Relaxed crystal structures

Mn2FeAl3 (P4/mmm), relaxed in PBEsol:
{"group": "P4/mmm", "cell": {"a": 2.829, "c": 9.143}, "sites": [["Mn", "2g", 0, 0, 0.3267], ["Fe", "1a", 0, 0, 0], ["Al", "1d", 0.5, 0.5, 0.5], ["Al", "2h", 0.5, 0.5, 0.1504]]}

MnCoAl5 (P4/mmm), relaxed in PBEsol:
{"group": "P4/mmm", "cell": {"a": 3.999, "c": 6.29}, "sites": [["Mn", "1a", 0, 0, 0], ["Co", "1b", 0, 0, 0.5], ["Al", "1c", 0.5, 0.5, 0], ["Al", "4i", 0, 0.5, 0.2916]]}

MnCoAl5 (Cmcm), relaxed in PBEsol:
{"group": "Cmcm", "cell": {"a": 7.588, "b": 13.142, "c": 7.711}, "sites": [["Co", "4c", 0, 0.6641, 0.25], ["Co", "4c", 0, 0.1266, 0.25], ["Mn", "8g", 0.1799, 0.938, 0.25], ["Al", "4a", 0, 0, 0], ["Al", "4c", 0, 0.4629, 0.25], ["Al", "8g", 0.699, 0.7662, 0.25], ["Al", "8f", 0, 0.1963, 0.9405], ["Al", "16h", 0.2915, 0.9025, 0.9422]]}

Co2Al5 (P63/mmc), relaxed in PBEsol:
{"group": "P6_3/mmc", "cell": {"a": 7.609, "c": 7.521}, "sites": [["Co", "2d", "1/3", "2/3", 0.75], ["Co", "6h", 0.1269, 0.2538, 0.25], ["Al", "2a", 0, 0, 0], ["Al", "6h", 0.4675, 0.935, 0.25], ["Al", "12k", 0.1943, 0.3886, 0.9395]]}
